Relaxed crystal structures

Gd2B3C2 (Cmmm), relaxed in r2SCAN:
{"group": "Cmmm", "cell": {"a": 3.423, "b": 13.673, "c": 3.722}, "sites": [["Gd", "4i", 0, 0.1341, 0], ["B", "2c", 0.5, 0, 0.5], ["B", "4j", 0, 0.2831, 0.5], ["C", "4j", 0, 0.395, 0.5]]}

GdCrReB6 (Imm2), relaxed in r2SCAN:
{"group": "Imm2", "cell": {"a": 3.103, "b": 6.649, "c": 8.409}, "sites": [["Gd", "2a", 0, 0, 0], ["Cr", "2b", 0, 0.5, 0.8437], ["Re", "2b", 0, 0.5, 0.1578], ["B", "4d", 0, 0.1484, 0.4977], ["B", "4d", 0, 0.2305, 0.303], ["B", "4d", 0, 0.2506, 0.6903]]}

GdZrReB6 (Pmma), relaxed in r2SCAN:
{"group": "Pmma", "cell": {"a": 6.107, "b": 3.623, "c": 8.499}, "sites": [["Gd", "2e", 0.25, 0, 0.6347], ["Zr", "2a", 0, 0, 0], ["Re", "2e", 0.25, 0, 0.2772], ["B", "2f", 0.25, 0.5, 0.098], ["B", "2f", 0.25, 0.5, 0.8815], ["B", "4j", 0.0151, 0.5, 0.2147], ["B", "4j", 0.0973, 0.5, 0.4155]]}

GdNbReB6 (Pmma), relaxed in r2SCAN:
{"group": "Pmma", "cell": {"a": 6.027, "b": 3.556, "c": 8.455}, "sites": [["Gd", "2e", 0.25, 0, 0.6372], ["Nb", "2a", 0, 0, 0], ["Re", "2e", 0.25, 0, 0.2754], ["B", "2f", 0.25, 0.5, 0.0941], ["B", "2f", 0.25, 0.5, 0.8828], ["B", "4j", 0.012, 0.5, 0.2123], ["B", "4j", 0.095, 0.5, 0.415]]}

GdWMoB6 (Pmma), relaxed in r2SCAN:
{"group": "Pmma", "cell": {"a": 6.046, "b": 3.528, "c": 8.448}, "sites": [["Gd", "2e", 0.25, 0, 0.639], ["Mo", "2a", 0, 0, 0], ["W", "2e", 0.25, 0, 0.2696], ["B", "2f", 0.25, 0.5, 0.0875], ["B", "2f", 0.25, 0.5, 0.8829], ["B", "4j", 0.0086, 0.5, 0.2087], ["B", "4j", 0.0924, 0.5, 0.4158]]}
